Relaxed point defects in Sr7Ge2S6 (Fmm2)

Each is one defect in a periodic cell, named by the atoms that it adds and removes. Nearby atoms may have rearranged, and its site needn't be the most stable one. Unless it was free, the lattice is the bulk crystal's, which may come from another functional.

One S vacancy (Ge8S23Sr28), relaxed in r2SCAN:
59
Lattice="0 0 12.0915 8.5654 8.5404 0 0 17.0809 12.0915" pbc="T T T"
Ge 7.354 8.561 1.172
Sr 4.356 6.289 1.501
Sr 2.502 8.49 4.264
S 4.408 6.377 4.533
S 4.385 10.664 4.52
Sr 6.597 8.535 4.553
Sr 6.455 12.796 4.621
S 0.003 2.201 4.739
Sr 2.083 4.296 4.732
Ge 8.5 15.728 5.48
Ge 1.205 8.555 7.224
Ge 7.281 17.158 7.236
Sr 4.176 6.332 7.545
S 6.316 8.541 7.505
Sr 4.155 10.768 7.534
Sr 4.447 14.858 7.527
Sr 0 2.136 7.597
S 2.243 4.093 7.678
S 6.357 12.626 7.674
S 2.245 12.996 7.677
Sr 6.045 8.551 10.332
Sr 2.559 17.073 10.298
S 4.412 19.222 10.549
Sr 2.141 4.277 10.592
S 4.166 6.408 10.575
Sr 1.966 8.555 10.597
S 4.177 10.692 10.569
S 4.42 14.931 10.563
Sr 6.623 17.081 10.587
Sr 2.13 12.802 10.679
Sr 6.462 12.818 10.688
Sr 6.439 21.347 10.692
S 0.036 6.318 10.819
S 0.001 10.763 10.792
Ge 0.034 1.404 11.497
Ge 0.032 15.738 11.499
Ge 1.277 17.112 13.259
S 2.254 8.541 13.527
S 6.3 17.093 13.542
Sr 4.413 10.761 13.589
Sr 4.14 14.853 13.578
Sr 4.163 19.274 13.552
Sr 8.562 19.256 13.646
S 2.225 12.636 13.722
S 6.336 12.99 13.714
Sr 8.523 14.968 13.684
S 6.309 21.181 13.733
Sr 5.999 17.1 16.371
S 4.167 14.927 16.605
Sr 1.959 17.082 16.635
S 4.136 19.263 16.577
Sr 2.124 12.814 16.733
Sr 6.452 21.36 16.737
S 0.003 14.872 16.823
Ge 8.55 18.463 17.538
S 2.276 17.085 19.573
Sr 4.448 19.3 19.617
Sr 0.016 14.923 19.681
S 6.347 21.541 19.781
